Relaxed structures from a DFT study of an O vacancy holding one H in amorphous Sn-Zn oxide (Sn:Zn = 1:2)

They can include metastable forms and reference structures, such as a clean host or a free molecule. Learned potentials proposed many of the starting structures, and made any amorphous part.

A periodic cell (HO87Sn22Zn44, charge +1), relaxed in r2SCAN:
154
Lattice="12.3162 0 0 0 12.3162 0 0 0 12.3162" pbc="T T T"
O 4.618 7.716 0.122
O 1.824 1.567 0.256
O 4.822 0.937 0.496
O 10.747 2.402 0.453
Zn 3.727 2.657 0.484
O 0.208 4.713 0.618
Zn 1.152 7.418 0.58
Zn 6.7 1.683 0.749
O 4.911 10.281 0.845
O 5.596 3.451 0.897
O 2.603 6.068 0.883
Sn 11.004 6.085 0.92
O 2.054 9.078 0.866
Zn 10.755 0.501 0.954
O 9.486 7.495 1.047
H 11.506 9.831 1.183
O 8.162 3.02 1.46
Sn 9.457 9.467 1.54
Sn 0.841 10.626 1.479
O 7.424 9.523 1.786
O 9.366 11.602 1.83
Sn 4.279 6.728 1.892
O 2.587 11.603 1.871
Sn 4.664 11.869 2.019
O 0.023 0.189 2.097
O 2.461 3.138 2.062
Zn 9.98 3.088 2.112
Zn 1.397 4.865 2.148
O 0.005 7.18 2.167
Sn 1.937 1.169 2.296
O 6.101 6.023 2.337
O 6.65 0.412 2.413
Sn 6.767 4.13 2.388
O 10.275 5.006 2.439
O 3.92 1.092 3.131
O 4.51 8.298 3.164
Zn 3.661 3.672 3.435
O 3.436 5.626 3.373
O 10.264 9.092 3.391
O 0.952 9.905 3.425
Sn 6.369 9.199 3.489
Sn 8.333 12.147 3.472
O 10.968 2.693 3.675
O 5.52 3.356 3.812
O 5.173 10.825 3.786
Zn 5.764 1.443 4.032
O 7.93 4.607 3.955
O 0.724 4.714 4.009
Sn 12.085 8.187 3.963
Zn 2.893 9.025 3.998
Zn 11.733 1.02 4.13
O 7.494 7.734 4.141
O 1.419 0.941 4.22
Sn 11.068 4.659 4.269
O 7.805 10.443 4.448
O 10.072 0.026 4.52
Zn 6.738 6.05 4.453
Zn 9.328 7.709 4.619
O 10.932 6.639 4.724
O 7.694 1.289 4.814
Zn 2.141 5.8 4.784
O 1.631 7.714 4.766
Zn 1.402 11.298 4.9
Zn 3.012 1.462 5.287
Zn 8.126 3.294 5.364
O 3.079 3.425 5.355
Zn 10.833 10.718 5.425
O 2.978 10.338 5.476
O 4.779 0.67 5.695
O 9.938 4.069 5.838
O 11.672 9.063 5.799
Zn 4.812 4.067 5.857
O 5.877 9.137 5.94
Sn 4.826 10.957 5.909
O 12.28 11.973 5.99
O 5.816 5.804 6.11
Zn 9.15 0.672 6.231
Sn 7.838 9.849 6.492
O 6.49 3.228 6.551
Zn 1.513 3.681 6.595
O 8.986 8.201 6.558
O 1.822 5.708 6.726
Zn 1.494 7.761 6.715
O 9.412 11.086 6.767
O 6.672 11.539 6.825
Zn 6.213 1.338 6.858
Zn 5.32 7.498 6.921
O 2.298 1.07 7.062
O 12.133 2.783 7.097
O 8.741 2.111 7.445
Sn 0.38 0.857 7.526
O 3.469 7.62 7.589
Zn 10.919 8.501 7.67
Sn 10.149 3.642 7.804
O 8.525 5.018 7.919
O 4.544 4.39 8.007
Sn 6.537 4.75 7.987
Zn 8.44 6.965 8.001
O 4.432 10.831 8.05
O 0.482 8.239 8.252
Zn 3.233 0.011 8.356
O 10.988 0.73 8.447
Sn 2.987 5.678 8.412
O 2.2 3.691 8.458
O 6.472 6.796 8.574
O 7.561 9.597 8.56
Zn 9.995 11.423 8.601
O 6.027 0.956 8.797
Zn 3.572 9.101 8.834
O 11.316 4.828 8.914
Sn 6.48 11.245 8.948
O 1.275 11.867 9.029
O 9.829 7.551 9.205
Zn 0.723 9.998 9.21
O 11.041 10.019 9.346
O 8.357 12.185 9.322
Sn 7.818 1.88 9.409
Zn 3.74 2.948 9.361
Zn 0.602 3.935 9.471
O 6.657 3.536 9.617
O 9.58 2.879 9.807
O 3.437 1.141 9.946
O 1.576 5.705 9.953
O 4.096 6.269 10.038
Zn 0.767 7.445 10.054
Zn 10.543 6.043 10.204
O 2.142 8.935 10.25
Zn 8.872 8.933 10.174
Zn 10.925 1.495 10.253
O 4.899 9.123 10.254
O 0.461 2.119 10.424
Sn 5.733 7.271 10.558
Sn 1.712 0.381 10.918
O 6.461 11.345 10.994
Zn 4.783 0.109 11.09
O 3.835 3.719 11.179
Zn 11.09 10.655 11.2
O 3.195 11.306 11.209
Zn 5.785 4.085 11.331
O 7.361 8.271 11.26
O 10.327 0.113 11.414
Zn 2.924 5.436 11.406
Zn 8.43 11.983 11.394
O 7.801 1.647 11.457
O 6.633 5.763 11.535
O 11.923 7.167 11.624
Zn 9.189 3.286 11.824
O 9.679 5.272 11.81
Sn 3.517 9.43 11.824
O 9.308 10.014 11.845
O 0.519 11.271 11.835
Zn 0.267 2.923 12.294
Zn 8.157 6.641 12.256
Zn 6.589 9.752 12.295

A periodic cell (HO87Sn22Zn44, charge +1), relaxed in HSE06:
154
Lattice="12.3162 0 0 0 12.3162 0 0 0 12.3162" pbc="T T T"
Zn 0.258 2.912 -0.001
O 4.607 7.716 0.137
O 1.836 1.554 0.265
O 4.832 0.917 0.507
O 10.737 2.396 0.473
Zn 3.738 2.643 0.49
O 0.196 4.708 0.641
Zn 1.152 7.416 0.601
Zn 6.705 1.681 0.753
O 4.905 10.292 0.826
O 5.601 3.436 0.896
O 2.61 6.07 0.879
Sn 11.008 6.093 0.921
O 2.044 9.089 0.85
Zn 10.752 0.49 0.958
O 9.502 7.509 1.024
H 11.526 9.844 1.182
O 8.148 3.032 1.467
Sn 9.431 9.465 1.538
Sn 0.843 10.631 1.476
O 7.41 9.511 1.783
Sn 4.271 6.729 1.894
O 2.591 11.59 1.876
O 9.363 11.586 1.853
Sn 4.669 11.856 2.02
O 0.039 0.195 2.093
O 2.466 3.115 2.074
Zn 9.971 3.125 2.111
Zn 1.404 4.85 2.152
O 12.312 7.189 2.172
Sn 1.956 1.152 2.295
O 6.067 5.993 2.341
O 6.659 0.395 2.421
Sn 6.749 4.118 2.39
O 10.277 5.035 2.446
O 3.924 1.065 3.122
O 4.512 8.294 3.159
O 3.407 5.634 3.362
O 10.261 9.084 3.357
O 0.942 9.904 3.418
Zn 3.65 3.684 3.45
Sn 6.367 9.198 3.483
Sn 8.331 12.136 3.484
O 10.95 2.717 3.681
O 5.512 3.344 3.804
O 5.181 10.812 3.78
O 7.911 4.599 3.944
Zn 5.761 1.432 4.02
O 0.71 4.714 4.018
Sn 12.073 8.198 3.958
Zn 2.89 9.023 4.006
Zn 11.732 1.039 4.087
O 7.482 7.737 4.126
O 1.424 0.937 4.207
Sn 11.064 4.675 4.266
Zn 6.733 6.051 4.442
O 7.804 10.438 4.448
O 10.072 0.039 4.51
Zn 9.325 7.733 4.617
O 10.93 6.647 4.711
O 7.696 1.279 4.814
Zn 2.112 5.819 4.778
O 1.609 7.729 4.775
Zn 1.404 11.297 4.888
Zn 3.01 1.455 5.294
Zn 8.133 3.31 5.366
O 3.089 3.414 5.363
Zn 10.834 10.742 5.434
O 2.995 10.349 5.47
O 4.78 0.654 5.688
O 9.958 4.08 5.841
O 11.63 9.063 5.778
Zn 4.817 4.07 5.872
Sn 4.835 10.953 5.909
O 5.88 9.146 5.951
O 12.294 11.97 5.998
O 5.827 5.806 6.113
Zn 9.148 0.679 6.222
Sn 7.833 9.855 6.491
O 6.499 3.238 6.555
Zn 1.527 3.68 6.604
O 8.958 8.208 6.553
O 1.852 5.706 6.734
Zn 1.511 7.744 6.732
Zn 6.217 1.344 6.835
O 9.399 11.092 6.761
O 6.671 11.538 6.811
Zn 5.329 7.495 6.93
O 2.293 1.062 7.068
O 12.145 2.78 7.128
O 8.761 2.123 7.447
Sn 0.384 0.854 7.521
O 3.479 7.612 7.609
Zn 10.919 8.495 7.665
Sn 10.146 3.651 7.802
O 8.521 5.014 7.904
O 4.555 4.401 8.009
Sn 6.541 4.752 7.987
Zn 8.44 6.961 7.999
O 4.452 10.839 8.051
O 0.48 8.254 8.245
Zn 3.224 0.002 8.368
O 11.007 0.719 8.446
Sn 3.005 5.672 8.418
O 2.218 3.696 8.463
O 6.474 6.784 8.588
O 7.561 9.628 8.551
Zn 9.996 11.427 8.591
O 6.054 0.973 8.77
Zn 3.584 9.102 8.847
O 11.306 4.818 8.914
Sn 6.496 11.277 8.923
O 1.272 11.88 9.039
O 9.826 7.55 9.201
Zn 0.71 10.009 9.221
O 8.36 12.207 9.312
Sn 7.825 1.894 9.403
Zn 3.732 2.939 9.383
O 11.03 10.025 9.365
Zn 0.603 3.926 9.45
O 6.673 3.546 9.61
O 9.582 2.873 9.803
O 1.591 5.708 9.934
O 3.437 1.126 9.959
O 4.107 6.26 10.038
Zn 0.787 7.447 10.046
Zn 10.934 1.489 10.243
Zn 10.554 6.046 10.209
O 2.141 8.942 10.249
Zn 8.866 8.938 10.168
O 4.888 9.099 10.281
O 0.466 2.12 10.446
Sn 5.728 7.261 10.569
Sn 1.714 0.382 10.926
O 6.454 11.339 10.955
Zn 4.773 0.075 11.111
O 3.84 3.716 11.188
O 7.356 8.26 11.247
Zn 11.082 10.662 11.216
O 3.177 11.292 11.211
Zn 5.789 4.086 11.331
O 10.321 0.119 11.417
O 7.79 1.651 11.444
Zn 2.927 5.432 11.402
Zn 8.426 11.994 11.372
O 6.621 5.769 11.551
O 11.939 7.141 11.62
Zn 9.197 3.277 11.821
O 9.688 5.275 11.82
Sn 3.51 9.425 11.827
O 0.516 11.294 11.843
O 9.294 10.019 11.859
Zn 8.168 6.637 12.242
Zn 6.578 9.741 12.275

A periodic cell (HO87Sn22Zn44, net moment 1 μB), relaxed in r2SCAN:
154
Lattice="12.3162 0 0 0 12.3162 0 0 0 12.3162" pbc="T T T"
Zn 0.303 2.91 0.022
O 4.699 7.713 0.113
O 1.907 1.631 0.286
O 10.766 2.314 0.393
O 4.839 0.942 0.461
Zn 3.75 2.678 0.492
Zn 1.152 7.448 0.58
Zn 6.718 1.669 0.73
O 0.22 4.65 0.734
Zn 10.899 0.378 0.829
O 2.624 6.099 0.843
O 4.938 10.288 0.813
O 5.633 3.453 0.884
Sn 11.026 6.038 0.941
O 2.09 9.09 0.852
O 9.511 7.458 1.051
O 8.194 2.984 1.474
Sn 9.418 9.439 1.522
Sn 0.868 10.646 1.511
O 7.4 9.501 1.754
O 9.419 11.58 1.788
Sn 4.282 6.739 1.874
O 2.609 11.62 1.898
Sn 4.682 11.876 1.987
Zn 10.053 3.031 2.066
O 2.498 3.171 2.108
O 0.054 0.284 2.193
Zn 1.449 4.9 2.209
O 0.038 7.164 2.186
Sn 1.983 1.201 2.335
O 6.671 0.389 2.364
Sn 6.807 4.121 2.381
O 10.26 4.967 2.437
O 6.074 5.993 2.36
O 3.979 1.118 3.083
O 4.505 8.3 3.156
O 3.359 5.653 3.34
O 10.306 9.106 3.329
Sn 8.37 12.156 3.404
Zn 3.699 3.709 3.462
Sn 6.359 9.216 3.476
O 0.989 9.901 3.469
O 10.982 2.692 3.673
O 5.549 3.372 3.812
O 5.157 10.838 3.763
Zn 5.776 1.445 4.009
O 7.95 4.627 3.952
Sn 12.096 8.186 3.969
Zn 2.895 9.027 4.008
Zn 11.766 1.015 4.078
O 0.72 4.711 4.081
O 7.511 7.747 4.078
O 1.485 0.954 4.272
Sn 11.058 4.647 4.268
Zn 6.746 6.072 4.42
O 7.807 10.463 4.396
O 10.092 0.04 4.471
Zn 9.334 7.73 4.605
O 7.708 1.316 4.725
O 10.917 6.638 4.692
Zn 2.132 5.829 4.821
O 1.629 7.731 4.813
Zn 1.421 11.317 4.92
Zn 3.007 1.513 5.371
Zn 8.124 3.311 5.356
O 3.085 3.467 5.377
Zn 10.827 10.735 5.412
O 2.983 10.335 5.493
O 4.765 0.699 5.67
O 9.944 4.046 5.838
O 11.628 9.059 5.787
Zn 4.828 4.085 5.86
O 5.871 9.151 5.872
Sn 4.82 10.981 5.883
O 12.281 11.96 6.001
Zn 9.103 0.71 6.127
O 5.839 5.809 6.08
O 6.492 3.219 6.542
O 8.949 8.213 6.521
Sn 7.82 9.873 6.456
Zn 1.471 3.738 6.579
O 9.358 11.148 6.673
O 1.793 5.747 6.76
Zn 1.468 7.812 6.762
O 6.638 11.574 6.786
Zn 6.164 1.347 6.876
Zn 5.364 7.51 6.892
O 12.155 2.758 7.045
O 2.315 1.012 7.12
O 8.729 2.088 7.423
Sn 0.389 0.841 7.529
O 3.511 7.606 7.558
Zn 10.898 8.59 7.709
Sn 10.169 3.576 7.796
O 8.538 4.969 7.893
Zn 8.5 6.918 7.935
O 4.561 4.397 7.987
Sn 6.555 4.747 7.978
O 4.432 10.812 8.041
O 0.484 8.341 8.299
O 2.223 3.693 8.433
Sn 3.014 5.689 8.403
Zn 3.19 12.242 8.426
O 10.999 0.811 8.454
O 6.508 6.787 8.535
O 7.458 9.586 8.475
Zn 9.93 11.573 8.496
O 5.97 0.961 8.803
Zn 3.648 9.062 8.822
O 11.343 4.749 8.907
Sn 6.44 11.239 8.929
O 1.221 11.824 9.095
O 9.851 7.407 9.19
O 10.501 9.944 9.165
O 8.289 12.206 9.284
Sn 7.792 1.876 9.403
Zn 3.749 2.938 9.354
Zn 0.65 3.929 9.487
Zn 0.756 9.956 9.477
O 6.645 3.533 9.61
O 9.563 2.858 9.795
O 1.604 5.718 9.935
O 3.421 1.137 9.955
O 4.157 6.264 10.016
Zn 8.939 8.96 10.028
Zn 0.749 7.446 10.075
Zn 10.543 5.941 10.201
O 4.992 9.14 10.242
Zn 10.937 1.509 10.297
O 2.309 8.806 10.253
O 0.478 2.142 10.451
Sn 5.802 7.276 10.514
H 12.249 9.341 10.854
Sn 1.719 0.425 10.963
O 6.471 11.347 10.981
Zn 4.772 0.083 11.082
Zn 11.115 10.524 11.079
O 3.856 3.73 11.167
O 7.451 8.276 11.175
O 3.167 11.278 11.191
O 10.343 0.002 11.291
Zn 5.797 4.108 11.327
O 7.822 1.63 11.449
Zn 2.965 5.465 11.383
Zn 8.45 11.941 11.357
O 6.686 5.768 11.504
O 11.958 7.01 11.653
Zn 9.181 3.244 11.828
O 9.7 5.205 11.828
Sn 3.57 9.403 11.811
O 9.343 9.982 11.881
O 0.442 11.566 12.02
Zn 8.232 6.648 12.179
Zn 6.62 9.73 12.236

A periodic cell (HO87Sn22Zn44, net moment 1 μB), relaxed in HSE06:
154
Lattice="12.3162 0 0 0 12.3162 0 0 0 12.3162" pbc="T T T"
Zn 0.293 2.898 0.042
O 4.687 7.708 0.134
O 1.919 1.619 0.293
O 10.757 2.313 0.412
O 4.85 0.921 0.472
Zn 3.759 2.66 0.498
Zn 1.155 7.447 0.606
Zn 6.725 1.666 0.732
O 0.208 4.65 0.743
Zn 10.897 0.37 0.829
O 2.09 9.095 0.847
O 4.939 10.302 0.794
O 5.635 3.435 0.885
O 2.631 6.096 0.85
Sn 11.031 6.053 0.938
O 9.527 7.477 1.029
O 8.179 3.001 1.474
Sn 9.395 9.442 1.52
Sn 0.871 10.646 1.501
O 7.387 9.495 1.751
O 9.415 11.568 1.815
Sn 4.274 6.738 1.883
O 2.612 11.607 1.903
Sn 4.685 11.865 1.988
O 2.495 3.147 2.12
Zn 10.037 3.067 2.065
O 0.07 0.298 2.183
Zn 1.446 4.88 2.208
O 0.026 7.173 2.194
Sn 1.996 1.183 2.333
O 6.679 0.376 2.374
Sn 6.786 4.107 2.383
O 10.264 4.996 2.436
O 6.043 5.963 2.359
O 3.978 1.095 3.073
O 4.504 8.298 3.153
O 3.346 5.659 3.342
O 10.299 9.102 3.3
Sn 8.368 12.143 3.418
Zn 3.682 3.716 3.476
Sn 6.356 9.215 3.469
O 0.976 9.9 3.463
O 10.96 2.719 3.677
O 5.538 3.358 3.804
O 5.163 10.827 3.755
O 7.932 4.616 3.938
Zn 11.759 1.039 4.033
Zn 5.774 1.434 3.996
Sn 12.081 8.197 3.967
Zn 2.885 9.025 4.014
O 0.706 4.713 4.084
O 7.498 7.749 4.056
O 1.485 0.949 4.261
Sn 11.054 4.667 4.259
Zn 6.744 6.072 4.407
O 7.8 10.458 4.395
O 10.094 0.052 4.464
Zn 9.329 7.761 4.603
O 7.711 1.306 4.725
O 10.91 6.647 4.677
Zn 2.104 5.844 4.814
O 1.604 7.743 4.823
Zn 1.42 11.316 4.907
Zn 3.002 1.503 5.374
Zn 8.133 3.329 5.36
O 3.094 3.455 5.386
Zn 10.826 10.754 5.423
O 2.997 10.347 5.486
O 4.763 0.683 5.66
O 9.966 4.065 5.839
O 11.58 9.053 5.772
Zn 4.834 4.089 5.872
O 5.869 9.16 5.877
Sn 4.825 10.977 5.879
O 12.296 11.946 6.017
Zn 9.109 0.721 6.119
O 5.854 5.812 6.082
O 6.503 3.23 6.545
O 8.901 8.217 6.508
Sn 7.807 9.88 6.453
Zn 1.487 3.732 6.597
O 9.338 11.154 6.663
Zn 6.167 1.354 6.848
O 1.824 5.742 6.769
Zn 1.489 7.793 6.78
O 6.633 11.575 6.767
Zn 5.373 7.506 6.897
O 2.307 1.012 7.125
O 12.162 2.752 7.077
O 8.756 2.103 7.421
Sn 0.392 0.833 7.526
O 3.525 7.599 7.581
Zn 10.912 8.594 7.731
Sn 10.171 3.59 7.789
O 8.534 4.964 7.877
Zn 8.501 6.912 7.922
O 4.573 4.41 7.987
Sn 6.558 4.751 7.977
O 4.449 10.824 8.046
O 0.498 8.358 8.301
O 2.243 3.698 8.445
Sn 3.031 5.684 8.412
Zn 3.184 12.242 8.434
O 11.02 0.78 8.455
O 7.44 9.618 8.463
Zn 9.919 11.567 8.485
O 6.511 6.774 8.55
O 5.996 0.986 8.772
Zn 3.675 9.061 8.839
O 11.339 4.742 8.904
Sn 6.452 11.28 8.9
O 1.23 11.838 9.107
O 9.849 7.402 9.177
O 10.472 9.941 9.173
O 8.288 12.232 9.272
Sn 7.802 1.894 9.394
Zn 3.741 2.928 9.38
Zn 0.652 3.922 9.475
Zn 0.796 9.964 9.496
O 6.665 3.546 9.603
O 9.571 2.852 9.787
O 1.62 5.721 9.922
O 3.425 1.12 9.973
O 4.169 6.251 10.021
Zn 8.919 8.957 10.012
Zn 0.766 7.448 10.074
Zn 10.548 5.943 10.198
Zn 10.949 1.498 10.281
O 2.323 8.799 10.262
O 4.99 9.111 10.278
O 0.486 2.144 10.47
Sn 5.801 7.261 10.527
H 12.261 9.355 10.857
O 6.462 11.343 10.938
Sn 1.722 0.425 10.972
Zn 4.759 0.04 11.108
Zn 11.093 10.521 11.076
O 3.86 3.728 11.179
O 7.448 8.26 11.165
O 3.147 11.257 11.196
O 10.341 0.006 11.293
Zn 5.799 4.108 11.329
Zn 8.448 11.955 11.335
O 7.814 1.635 11.434
Zn 2.966 5.462 11.384
O 6.676 5.771 11.524
O 11.975 7.003 11.657
Zn 9.194 3.239 11.82
O 9.71 5.214 11.831
Sn 3.569 9.391 11.821
O 9.317 9.996 11.897
O 0.447 11.578 12.021
Zn 8.241 6.645 12.173
Zn 6.617 9.725 12.213

A periodic cell (HO87Sn22Zn44, charge -1), relaxed in r2SCAN:
154
Lattice="12.3162 0 0 0 12.3162 0 0 0 12.3162" pbc="T T T"
Zn 0.31 2.915 0.011
O 4.698 7.684 0.12
O 1.919 1.644 0.263
O 10.755 2.36 0.369
O 4.819 0.922 0.472
Zn 3.736 2.668 0.504
Zn 1.167 7.435 0.607
Zn 6.704 1.645 0.742
Zn 10.897 0.418 0.798
O 0.212 4.644 0.751
O 4.978 10.26 0.83
O 5.62 3.435 0.896
O 2.628 6.062 0.857
O 2.103 9.069 0.855
Sn 11.034 6.05 0.954
O 9.562 7.503 1.051
O 8.184 2.978 1.479
Sn 9.603 9.514 1.496
Sn 0.678 10.544 1.47
O 7.52 9.531 1.741
O 9.405 11.661 1.764
Sn 4.275 6.724 1.886
O 2.52 11.569 1.863
Sn 4.603 11.841 1.979
Zn 10.052 3.045 2.054
O 2.468 3.137 2.125
O 0.003 0.368 2.171
Zn 1.44 4.877 2.225
O 0.056 7.138 2.219
Sn 1.931 1.152 2.307
O 6.636 0.382 2.378
Sn 6.796 4.102 2.393
O 10.246 4.98 2.441
O 6.067 5.974 2.368
O 3.926 1.076 3.089
O 4.515 8.293 3.149
O 3.364 5.629 3.355
O 10.306 9.123 3.413
Sn 6.39 9.232 3.396
Sn 8.36 12.163 3.396
Zn 3.677 3.676 3.464
O 1.006 9.879 3.509
O 10.911 2.702 3.7
O 5.141 10.812 3.748
O 5.532 3.338 3.812
Zn 11.738 1.025 4.038
Zn 5.756 1.409 3.987
O 7.931 4.622 3.964
Sn 12.109 8.189 4.001
Zn 2.884 9.041 3.982
O 0.71 4.687 4.099
O 7.488 7.755 4.072
O 1.45 0.931 4.266
Sn 11.044 4.656 4.274
Zn 6.731 6.08 4.417
O 7.781 10.477 4.394
O 10.09 0.026 4.469
Zn 9.321 7.742 4.588
O 7.705 1.316 4.732
O 10.91 6.641 4.701
Zn 2.127 5.813 4.827
O 1.648 7.711 4.826
Zn 1.399 11.295 4.91
Zn 2.993 1.48 5.332
Zn 8.133 3.302 5.362
O 3.089 3.442 5.381
Zn 10.822 10.706 5.404
O 2.984 10.331 5.503
O 4.763 0.682 5.656
O 11.65 9.043 5.837
Zn 4.831 4.069 5.857
O 9.936 4.076 5.854
O 5.87 9.148 5.908
Sn 4.823 10.961 5.876
O 12.276 11.921 6.029
Zn 9.114 0.705 6.119
O 5.836 5.805 6.085
O 6.497 3.218 6.547
O 8.921 8.198 6.507
Sn 7.81 9.865 6.45
Zn 1.487 3.718 6.59
O 9.351 11.138 6.662
Zn 6.174 1.336 6.85
O 1.802 5.735 6.769
Zn 1.484 7.814 6.768
O 6.638 11.575 6.784
Zn 5.372 7.51 6.903
O 12.155 2.76 7.047
O 2.315 1.038 7.108
O 8.741 2.089 7.414
Sn 0.391 0.834 7.519
O 3.521 7.601 7.575
Zn 10.931 8.597 7.727
Sn 10.172 3.585 7.801
O 8.539 4.973 7.912
Zn 8.509 6.923 7.941
O 4.564 4.394 7.982
Sn 6.555 4.753 7.978
O 4.439 10.815 8.05
O 0.517 8.335 8.315
O 2.233 3.694 8.446
Sn 3.022 5.688 8.41
Zn 3.196 12.252 8.399
O 11.005 0.814 8.454
O 6.514 6.786 8.546
O 7.467 9.597 8.481
Zn 9.924 11.585 8.481
O 5.972 0.972 8.786
Zn 3.668 9.065 8.833
O 11.345 4.76 8.913
Sn 6.442 11.248 8.923
O 10.506 9.96 9.146
O 1.247 11.823 9.068
O 9.867 7.421 9.187
O 8.286 12.219 9.275
Sn 7.786 1.885 9.397
Zn 3.765 2.939 9.358
Zn 0.655 3.941 9.489
Zn 0.789 9.962 9.485
O 6.64 3.542 9.613
O 9.554 2.869 9.79
O 3.436 1.132 9.944
O 1.618 5.723 9.946
O 4.181 6.24 10.023
Zn 8.949 8.983 10.022
Zn 0.774 7.461 10.097
Zn 10.566 5.965 10.213
Zn 10.949 1.535 10.287
O 2.335 8.802 10.259
O 5.005 9.128 10.258
O 0.485 2.165 10.438
Sn 5.813 7.269 10.539
H 12.249 9.351 10.819
Sn 1.734 0.427 10.95
O 6.471 11.353 10.975
Zn 4.777 0.08 11.081
Zn 11.127 10.569 11.055
O 3.868 3.721 11.174
O 7.465 8.27 11.176
O 3.186 11.268 11.191
O 10.328 0.042 11.273
Zn 5.806 4.112 11.345
O 7.798 1.647 11.446
Zn 2.978 5.457 11.389
Zn 8.448 11.955 11.357
O 6.71 5.766 11.533
O 11.979 6.999 11.661
Zn 9.165 3.268 11.819
O 9.702 5.229 11.833
Sn 3.581 9.396 11.831
O 9.317 10.029 11.837
O 0.432 11.626 11.964
Zn 8.256 6.686 12.2
Zn 6.704 9.755 12.253

A periodic cell (HO87Sn22Zn44, charge -1), relaxed in HSE06:
154
Lattice="12.3162 0 0 0 12.3162 0 0 0 12.3162" pbc="T T T"
Zn 0.298 2.899 0.032
O 4.691 7.68 0.138
O 1.936 1.636 0.268
O 10.742 2.358 0.383
O 4.831 0.898 0.486
Zn 3.745 2.65 0.509
Zn 1.171 7.429 0.628
Zn 6.711 1.641 0.747
Zn 10.895 0.406 0.796
O 0.2 4.645 0.755
O 2.109 9.066 0.845
O 4.969 10.272 0.809
O 5.622 3.417 0.896
O 2.636 6.059 0.862
Sn 11.04 6.064 0.949
O 9.574 7.518 1.028
O 8.169 3 1.473
Sn 9.552 9.508 1.501
Sn 0.672 10.527 1.451
O 7.488 9.518 1.737
O 9.407 11.631 1.804
Sn 4.266 6.726 1.894
O 2.513 11.558 1.864
Zn 10.036 3.083 2.049
Sn 4.595 11.827 1.979
O 2.466 3.114 2.137
O 0.01 0.421 2.158
Zn 1.436 4.854 2.22
O 0.044 7.148 2.222
Sn 1.937 1.135 2.304
O 6.653 0.372 2.39
Sn 6.775 4.09 2.394
O 10.25 5.01 2.438
O 6.036 5.946 2.365
O 3.921 1.05 3.08
O 4.513 8.292 3.146
O 3.353 5.637 3.357
O 10.299 9.112 3.367
Sn 6.382 9.23 3.397
Sn 8.361 12.152 3.418
Zn 3.664 3.686 3.475
O 0.998 9.87 3.517
O 10.874 2.733 3.708
O 5.15 10.805 3.739
O 5.523 3.323 3.802
O 7.913 4.612 3.948
Zn 11.728 1.061 3.988
Zn 5.753 1.397 3.97
O 7.478 7.755 4.043
Sn 12.093 8.201 3.996
Zn 2.869 9.033 3.994
O 0.692 4.688 4.094
O 1.446 0.921 4.259
Sn 11.037 4.679 4.265
Zn 6.732 6.08 4.404
O 7.78 10.469 4.394
O 10.098 0.042 4.471
Zn 9.317 7.772 4.588
O 7.708 1.304 4.74
O 10.903 6.651 4.683
Zn 2.096 5.819 4.82
O 1.618 7.714 4.84
Zn 1.4 11.293 4.9
Zn 2.988 1.471 5.332
Zn 8.145 3.32 5.363
O 3.098 3.433 5.389
Zn 10.829 10.734 5.43
O 3.002 10.339 5.499
O 4.761 0.668 5.646
O 11.586 9.034 5.819
Zn 4.838 4.074 5.867
O 9.958 4.097 5.859
O 5.868 9.157 5.909
Sn 4.83 10.959 5.871
Zn 9.124 0.717 6.118
O 5.853 5.807 6.085
O 12.303 11.893 6.065
Sn 7.8 9.873 6.45
O 6.51 3.231 6.548
O 8.866 8.199 6.491
Zn 1.508 3.706 6.613
O 9.332 11.146 6.661
Zn 6.185 1.344 6.815
O 1.835 5.726 6.779
Zn 1.507 7.788 6.786
O 6.633 11.575 6.763
Zn 5.381 7.504 6.905
O 2.31 1.049 7.115
O 12.163 2.753 7.083
O 8.767 2.107 7.415
Sn 0.396 0.827 7.524
O 3.536 7.592 7.596
Zn 10.948 8.604 7.749
Sn 10.174 3.6 7.798
O 8.536 4.97 7.897
Zn 8.509 6.92 7.931
O 4.577 4.406 7.98
Sn 6.559 4.756 7.975
O 4.458 10.829 8.053
O 0.531 8.354 8.312
Sn 3.041 5.682 8.419
Zn 3.196 12.259 8.404
O 11.025 0.786 8.46
O 2.254 3.7 8.462
O 7.453 9.629 8.47
Zn 9.917 11.577 8.48
O 6.516 6.774 8.559
O 5.999 0.996 8.75
Zn 3.696 9.066 8.845
O 11.341 4.755 8.912
Sn 6.454 11.288 8.893
O 1.259 11.84 9.075
O 9.865 7.419 9.175
O 10.489 9.959 9.165
O 8.285 12.245 9.262
Sn 7.795 1.902 9.388
Zn 3.764 2.932 9.382
Zn 0.658 3.936 9.48
Zn 0.826 9.974 9.496
O 6.657 3.554 9.604
O 9.56 2.865 9.784
O 1.634 5.728 9.932
O 3.445 1.118 9.961
O 4.192 6.229 10.028
Zn 8.94 8.979 10.017
Zn 0.794 7.466 10.094
Zn 10.573 5.971 10.213
Zn 10.959 1.523 10.278
O 2.349 8.798 10.259
O 5.004 9.1 10.29
O 0.491 2.17 10.454
Sn 5.811 7.255 10.55
H 12.271 9.362 10.825
O 6.464 11.348 10.933
Sn 1.741 0.432 10.956
Zn 4.766 0.038 11.107
Zn 11.118 10.568 11.069
O 3.874 3.719 11.186
O 7.463 8.257 11.166
O 3.168 11.249 11.19
O 10.317 0.044 11.277
Zn 5.811 4.108 11.347
Zn 8.44 11.968 11.332
O 7.784 1.652 11.43
Zn 2.981 5.454 11.39
O 6.7 5.768 11.547
O 11.992 6.99 11.658
Zn 9.176 3.264 11.81
O 9.711 5.239 11.836
Sn 3.578 9.384 11.834
O 9.306 10.032 11.862
O 0.435 11.649 11.954
Zn 8.262 6.68 12.193
Zn 6.685 9.744 12.228
